Relaxed crystal structures

HgTcO4 (R-3), relaxed in r2SCAN:
{"group": "R-3", "cell": {"a": 6.465, "c": 22.813}, "sites": [["Hg", "6c", 0, 0, 0.0556], ["Tc", "6c", 0, 0, 0.2272], ["O", "6c", 0, 0, 0.1508], ["O", "18f", 0.2338, 0.2601, 0.2526]]}

LiTcO4 (C2/c), relaxed in r2SCAN:
{"group": "I2/a", "cell": {"a": 4.937, "b": 13.838, "c": 5.242, "beta": 97.55}, "sites": [["Li", "4e", 0.25, 0.7086, 0], ["Tc", "4e", 0.25, 0.1315, 0], ["O", "8f", 0.1111, 0.0626, 0.214], ["O", "8f", 0.5067, 0.2027, 0.1672]]}
